Relaxed surfaces of Ti3CuO (Cmcm)

Miller indices refer to the conventional cell with roughly a = 3.1 Å, b = 10.4 Å, c = 8.2 Å. A slab's termination, or an adsorbate's site, needn't be the most stable one. Unless it was free, the lattice is the bulk crystal's, which may come from another functional.

A (041) slab (20 Cu, 20 O and 60 Ti atoms), relaxed in r2SCAN:
100
Lattice="6.1349 0 0 1.5337 17.1424 0 0 0 27.0369" pbc="T T F"
O 1.506 16.819 7.534
Ti 1.548 4.16 7.65
Cu 4.6 6.586 7.806
Cu 1.532 6.736 7.813
Ti 4.601 3.843 7.946
Ti 1.522 0.489 8.362
Ti 4.646 0.586 8.422
Ti 1.529 15.123 8.461
O 1.538 13.139 8.635
Ti 6.135 8.601 8.75
O 4.59 13.16 8.668
Ti 3.061 8.601 8.757
Ti 1.53 11.162 8.848
Ti 4.599 11.186 8.848
Ti 4.599 15.202 8.881
Cu 2.846 2.574 9.086
Cu 6.354 2.599 9.095
Ti 3.053 5.559 9.535
Ti 6.152 5.554 9.532
O 1.537 9.374 9.903
O 4.593 9.384 9.89
Ti 6.126 13.213 10.028
Ti 3.071 13.193 10.057
Cu 2.837 15.955 10.475
Cu 6.368 15.958 10.477
Ti 3.077 0.678 10.975
Ti 6.137 0.872 11.043
Ti 4.595 3.405 10.985
O 1.526 5.521 11.026
O 4.612 5.519 11.035
Ti 1.524 7.599 11.024
Ti 4.609 7.577 10.951
Ti 1.543 3.428 11.124
Ti 6.132 10.124 11.075
Ti 3.065 10.153 11.091
Cu 1.484 12.062 11.774
Cu 4.645 12.074 11.784
Ti 4.604 14.781 12.061
O 1.554 1.584 12.184
O 4.585 1.583 12.157
Ti 1.53 14.678 12.168
Ti 3.075 5.507 12.429
Ti 6.128 5.475 12.466
Cu 3.141 8.186 12.935
Cu 6.06 8.189 12.948
Ti 3.087 2.349 13.309
Ti 6.117 2.399 13.342
Ti 3.068 16.92 13.285
Ti 6.139 16.928 13.321
O 3.106 14.81 13.514
O 6.096 14.812 13.523
Ti 1.552 10.08 13.695
Ti 4.582 10.13 13.728
Ti 3.063 12.693 13.716
Ti 6.134 12.701 13.752
Cu 1.609 4.29 14.089
Cu 4.527 4.293 14.101
Ti 1.541 7.004 14.571
Ti 4.594 6.972 14.608
O 3.083 10.895 14.88
O 6.114 10.895 14.853
Ti 1.537 14.944 14.868
Ti 4.598 14.84 14.976
Cu 0.05 0.417 15.263
Cu 3.024 0.405 15.253
Ti 4.604 2.326 15.946
Ti 6.126 9.051 15.913
Ti 1.536 2.354 15.962
Ti 6.144 4.88 16.013
O 3.057 6.96 16.002
O 6.142 6.958 16.011
Ti 1.531 11.607 15.994
Ti 3.06 4.902 16.085
Ti 3.074 9.074 16.051
Ti 4.592 11.801 16.062
Cu 2.834 13.664 16.56
Cu 6.365 13.666 16.562
Ti 3.077 16.408 17.009
Ti 6.131 16.428 16.98
O 3.075 3.095 17.147
O 6.131 3.105 17.134
Ti 1.517 6.925 17.505
Ti 4.616 6.92 17.502
Cu 1.314 9.88 17.941
Cu 4.823 9.905 17.951
Ti 3.07 1.293 18.189
Ti 6.139 1.317 18.189
Ti 4.604 14.42 18.156
Ti 1.533 3.878 18.287
Ti 4.607 3.878 18.28
O 1.53 16.483 18.402
O 4.612 16.461 18.369
Ti 3.022 11.893 18.615
Ti 1.538 14.498 18.575
Ti 6.147 11.989 18.675
Ti 3.068 8.636 19.091
Cu 6.136 5.743 19.224
Cu 3.069 5.893 19.23
Ti 6.121 8.319 19.387
O 1.561 12.802 19.503

A (021) slab (6 Cu, 6 O and 18 Ti atoms), relaxed in r2SCAN with the first 10 atoms held:
30
Lattice="3.0674 0 0 1.5337 9.6727 0 0 0 27.4282" pbc="T T F"
Ti 1.534 1.309 11.723
O 3.067 8.992 12.398
Ti 3.067 7.001 13.073
Cu 3.067 2.412 13.463
Ti 1.534 4.481 13.665
Ti 1.534 9.37 13.748
O 3.067 5.54 14.584
Ti 1.534 1.71 15.42
Ti 1.534 6.599 15.504
Cu 3.067 8.669 15.705
Ti 1.534 8.034 7.813
O 1.534 6.117 8.082
Ti 1.534 4.293 8.766
Cu 3.067 9.474 9.151
Ti 3.067 1.79 9.28
Ti 3.067 6.549 9.464
O 1.534 2.809 10.221
Ti 1.534 8.574 10.98
Ti 3.067 3.817 11.177
Cu 1.534 5.876 11.383
Ti 3.067 4.069 16.121
O 3.067 2.083 16.776
Ti 3.067 0.105 17.369
Cu 1.534 5.283 17.808
Ti 3.067 7.368 18.142
Ti 1.534 2.487 18.19
O 1.534 8.439 19.038
Ti 3.067 4.416 19.544
Ti 1.534 0.022 19.665
Cu 3.067 1.978 20.287

A (023) slab (10 Cu, 10 O and 30 Ti atoms), relaxed in r2SCAN with the first 17 atoms held:
50
Lattice="3.0674 0 0 1.5337 17.5477 0 0 0 26.134" pbc="T T F"
Cu 3.067 15.053 10.935
O 1.534 11.84 11.553
Cu 3.067 8.628 12.171
Ti 1.534 0.263 12.386
Ti 1.534 3.981 12.489
Ti 3.067 12.842 12.535
O 3.067 5.357 12.758
Ti 1.534 6.733 13.027
Ti 1.534 15.42 12.981
Ti 1.534 10.451 13.13
Cu 3.067 2.086 13.345
O 3.067 16.421 13.963
Cu 1.534 13.209 14.581
Ti 3.067 4.844 14.796
Ti 3.067 8.562 14.899
Ti 1.534 17.423 14.945
O 1.534 9.938 15.168
Cu 1.534 17.121 7.443
Ti 3.067 3.608 7.686
Ti 3.067 8.669 7.718
Ti 3.067 12.346 7.847
O 1.534 13.731 7.843
Ti 1.534 6.221 8.183
Ti 3.067 15.078 8.218
Ti 1.534 1.437 8.353
Cu 1.534 10.479 8.507
O 3.067 7.211 9.157
Cu 1.534 4.019 9.713
Ti 1.534 13.236 9.971
Ti 1.534 16.928 10.034
Ti 1.534 8.215 10.139
O 1.534 0.786 10.361
Ti 3.067 10.809 10.577
Ti 3.067 2.164 10.66
Ti 3.067 5.829 10.715
Ti 1.534 2.461 15.37
Ti 3.067 11.347 15.47
Ti 3.067 15.032 15.542
Cu 1.534 6.649 15.754
O 3.067 3.458 16.345
Cu 1.534 0.237 16.999
Ti 1.534 9.384 17.202
Ti 1.534 4.409 17.333
Ti 1.534 13.233 17.295
O 3.067 14.572 17.672
Ti 1.534 15.947 17.675
Ti 3.067 2.017 17.813
Ti 3.067 7.07 17.815
Cu 3.067 11.281 18.013
O 1.534 7.928 18.529
